Relaxed structures: F-43m ZnTe(100) on Pm-3m BaSnO3(100)

2 cells of ZnTe(100) on 2 of BaSnO3(100), with [001] along [011]; the film is strained by −4.2% and −4.2% in the plane and +4.6% along its normal. The learned potential PET-MAD placed the film on the substrate, for up to three pairs of terminations. DFT then relaxed up to 6 Å on each side of the interface, with the rest of the substrate held and the rest of the film rigid, and the same atoms of each slab alone.

The interface (10 Ba, 30 O, 10 Sn, 12 Te and 12 Zn atoms), relaxed in r2SCAN+rVV10:
74
Lattice="4.1233 4.1233 0 -4.1233 4.1233 0 0 0 51.2" pbc="T T F"
O 2.059 2.06 6.887
O 2.059 6.183 6.887
Ba -4.122 4.122 7.011
Ba 0.001 4.122 7.011
O 0 2.06 8.947
O -2.061 4.122 8.947
O 2.062 4.122 8.947
Sn -2.063 6.183 8.926
O 0 6.183 8.947
Sn 2.061 6.183 8.926
O -2.063 2.062 10.997
O 2.061 2.062 10.997
Ba -0.003 4.12 11.026
Ba 4.121 4.12 11.026
Sn -2.062 2.062 13.06
O 0 2.062 13.06
Sn 2.062 2.062 13.06
O -2.062 4.123 13.06
O 2.062 4.123 13.06
O 0 6.185 13.06
Ba 0 0 15.122
O -2.062 2.062 15.122
O 2.062 2.062 15.122
Ba 0 4.123 15.122
Sn -2.062 2.062 17.183
O 0 2.062 17.183
Sn 2.062 2.062 17.183
O -2.062 4.123 17.183
O 2.062 4.123 17.183
O 0 6.185 17.183
Ba 0 0 19.245
O -2.062 2.062 19.245
O 2.062 2.062 19.245
Ba 0 4.123 19.245
Sn -2.059 2.062 21.308
O 0 2.104 21.303
Sn 2.062 2.063 21.31
O -2.091 4.125 21.319
O 2.103 4.124 21.261
O 0 6.146 21.316
Ba 0.043 4.126 23.344
Ba 4.111 4.127 23.323
O 2.03 2.128 23.382
O 2.061 6.119 23.379
O -1.813 4.119 25.163
Sn -2.11 2.134 25.447
O 1.894 4.127 25.455
Sn -2.09 6.104 25.454
O -0.017 6.617 25.513
O -0.01 1.612 25.573
Zn 3.502 4.164 26.774
Te -1.666 2.313 28.29
Te -1.619 6.296 28.301
Zn 0.433 2.144 29.827
Zn 0.472 6.142 29.861
Te -3.785 4.161 31.401
Te 0.341 4.144 31.474
Zn -1.722 4.167 33.026
Zn 2.401 4.167 33.026
Te -1.722 2.105 34.616
Te -1.722 6.229 34.616
Zn 0.34 2.105 36.207
Zn 0.339 6.229 36.207
Te -3.784 4.167 37.798
Te 0.34 4.167 37.798
Zn -1.722 4.167 39.389
Zn 2.401 4.167 39.389
Te -1.726 2.119 40.982
Te -1.725 6.214 40.981
Zn 0.337 2.102 42.584
Zn 0.336 6.226 42.587
Te -0.011 0.042 44.239
Te 0.677 4.162 44.24
Zn -1.729 4.175 44.293

The strained slab of F-43m ZnTe(100) alone (12 Te and 12 Zn atoms), relaxed in r2SCAN+rVV10:
24
Lattice="4.1233 4.1233 0 -4.1233 4.1233 0 0 0 30.24" pbc="T T F"
Zn 2.415 4.205 7.001
Te -1.707 2.489 7.094
Te -1.706 5.92 7.093
Zn 0.355 2.141 8.74
Zn 0.355 6.265 8.741
Te -3.789 4.203 10.351
Te 0.37 4.202 10.351
Zn -1.71 4.2 11.939
Zn 2.413 4.2 11.939
Te -1.71 2.138 13.53
Te -1.71 6.262 13.53
Zn 0.352 2.138 15.12
Zn 0.352 6.262 15.12
Te -3.771 4.2 16.711
Te 0.352 4.2 16.711
Zn -1.71 4.2 18.302
Zn 2.413 4.2 18.302
Te -1.714 2.151 19.895
Te -1.712 6.247 19.894
Zn 0.35 2.135 21.498
Zn 0.348 6.259 21.5
Te 0.002 0.075 23.152
Zn -1.716 4.208 23.206
Te 0.69 4.195 23.153

The interface (10 Ba, 30 O, 10 Sn, 12 Te and 12 Zn atoms), relaxed in r2SCAN+rVV10:
74
Lattice="4.1233 4.1233 0 -4.1233 4.1233 0 0 0 51.2" pbc="T T F"
O -0.001 2.059 6.792
Sn 2.06 2.06 6.811
O -2.059 4.122 6.792
O 2.064 4.122 6.792
O -0.001 6.182 6.792
Sn 2.06 6.184 6.811
Ba -0.002 4.12 8.784
O -2.062 6.184 8.837
O 2.062 6.184 8.837
Ba -0.002 8.243 8.784
O 0.001 2.061 10.893
O -2.059 4.122 10.894
O 2.064 4.122 10.894
Sn -2.061 6.183 10.899
O 0.001 6.184 10.893
Sn 2.062 6.183 10.899
Ba 0 0 12.954
O -2.062 2.062 12.954
O 2.062 2.062 12.954
Ba 0 4.123 12.954
Sn -2.062 2.062 15.015
O 0 2.062 15.015
Sn 2.062 2.062 15.015
O -2.062 4.123 15.015
O 2.062 4.123 15.015
O 0 6.185 15.015
Ba 0 0 17.077
O -2.062 2.062 17.077
O 2.062 2.062 17.077
Ba 0 4.123 17.077
Sn -2.062 2.062 19.139
O 0 2.062 19.139
Sn 2.062 2.062 19.139
O -2.062 4.123 19.139
O 2.062 4.123 19.139
O 0 6.185 19.139
Ba 0 0 21.181
O -2.06 2.061 21.183
O 2.061 2.063 21.215
Ba 0 4.124 21.181
Sn -2.061 2.062 23.246
O -0.024 2.067 23.273
Sn 2.062 2.062 23.275
O -2.066 4.101 23.252
O 2.067 4.147 23.255
O 0.025 6.181 23.268
Ba 0 0 25.238
Ba -0.003 4.127 25.239
O -2.056 6.183 25.254
O -2.063 2.064 25.392
Zn -2.06 2.063 27.323
Te 2.064 3.893 28.373
Te -2.059 4.356 28.374
Zn -4.121 4.124 29.991
Zn 0.003 4.124 29.991
Te -0.004 2.062 31.581
Te 0.01 6.186 31.581
Zn -2.059 2.062 33.164
Zn -2.059 6.186 33.164
Te -2.059 4.124 34.755
Te 2.064 4.124 34.755
Zn -4.12 4.124 36.345
Zn 0.003 4.124 36.345
Te 0.003 2.062 37.936
Te 0.003 6.186 37.936
Zn -2.059 2.062 39.526
Zn -2.059 6.186 39.526
Te -2.063 4.137 41.12
Te 2.062 4.109 41.119
Zn 0.001 4.12 42.722
Zn -0.001 8.245 42.725
Te -0.347 2.06 44.377
Zn 2.058 2.071 44.431
Te 0.341 6.181 44.378

The interface (10 Ba, 30 O, 10 Sn, 12 Te and 12 Zn atoms), relaxed in r2SCAN+rVV10:
74
Lattice="4.1233 4.1233 0 -4.1233 4.1233 0 0 0 56" pbc="T T F"
O -0.001 2.059 7.571
Sn 2.06 2.06 7.589
O -2.059 4.122 7.571
O 2.064 4.122 7.571
O -0.001 6.182 7.571
Sn 2.06 6.184 7.589
Ba -0.002 4.12 9.562
O -2.062 6.184 9.616
O 2.062 6.184 9.616
Ba -0.002 8.243 9.562
O 0.001 2.061 11.672
O -2.059 4.122 11.672
O 2.064 4.122 11.672
Sn -2.061 6.183 11.678
O 0.001 6.184 11.672
Sn 2.062 6.183 11.678
Ba 0 0 13.732
O -2.062 2.062 13.732
O 2.062 2.062 13.732
Ba 0 4.123 13.732
Sn -2.062 2.062 15.794
O 0 2.062 15.794
Sn 2.062 2.062 15.794
O -2.062 4.123 15.794
O 2.062 4.123 15.794
O 0 6.185 15.794
Ba 0 0 17.855
O -2.062 2.062 17.855
O 2.062 2.062 17.855
Ba 0 4.123 17.855
Sn -2.062 2.062 19.917
O 0 2.062 19.917
Sn 2.062 2.062 19.917
O -2.062 4.123 19.917
O 2.062 4.123 19.917
O 0 6.185 19.917
Ba -4.122 4.123 21.964
Ba 0.001 4.123 21.963
O -2.056 6.183 21.967
O 2.058 6.186 21.981
O 0.009 2.06 24.023
O -2.057 4.128 24.032
O 2.065 4.117 24.025
Sn -2.058 6.184 24.029
O -0.003 6.184 24.042
Sn -2.059 2.06 24.062
Ba 0.005 0.005 26.007
Ba 0.008 4.113 26.007
O -2.047 2.056 26.084
O 2.045 2.068 26.074
Te -1.923 6.148 28.661
Zn 0.849 1.99 30.801
Zn -0.527 6.113 30.783
Te -3.939 4.045 32.235
Te 0.182 4.06 32.235
Zn -1.877 4.026 33.841
Zn 2.247 4.081 33.839
Te -1.879 1.992 35.428
Te -1.878 6.115 35.428
Zn 0.183 1.991 37.018
Zn 0.183 6.115 37.018
Te -3.94 4.053 38.609
Te 0.183 4.053 38.609
Zn -1.879 4.053 40.2
Zn 2.245 4.053 40.2
Te -1.879 1.992 41.79
Te -1.878 6.115 41.79
Zn 0.204 1.988 43.377
Zn 0.164 6.116 43.377
Te 0.178 4.05 44.98
Te -3.939 4.052 44.987
Zn -1.876 3.516 46.48
Zn 2.241 4.58 46.475
Te -1.894 1.982 48.434

The strained slab of F-43m ZnTe(100) alone (12 Te and 12 Zn atoms), relaxed in r2SCAN+rVV10:
24
Lattice="4.1233 4.1233 0 -4.1233 4.1233 0 0 0 33.6" pbc="T T F"
Te -1.865 6.093 6.975
Zn 0.731 1.986 8.93
Zn -0.343 6.115 8.934
Te 0.196 4.048 10.426
Te -3.93 4.051 10.431
Zn -1.866 4.02 12.032
Zn 2.255 4.064 12.034
Te -1.868 1.981 13.619
Te -1.868 6.104 13.619
Zn 0.193 1.981 15.21
Zn 0.193 6.104 15.21
Te -3.93 4.043 16.801
Te 0.193 4.043 16.801
Zn -1.868 4.043 18.391
Zn 2.255 4.043 18.391
Te -1.868 1.981 19.982
Te -1.868 6.104 19.982
Zn 0.214 1.978 21.569
Zn 0.174 6.105 21.569
Te -3.929 4.042 23.179
Te 0.188 4.039 23.171
Zn -1.866 3.505 24.672
Zn 2.251 4.569 24.667
Te -1.884 1.971 26.625
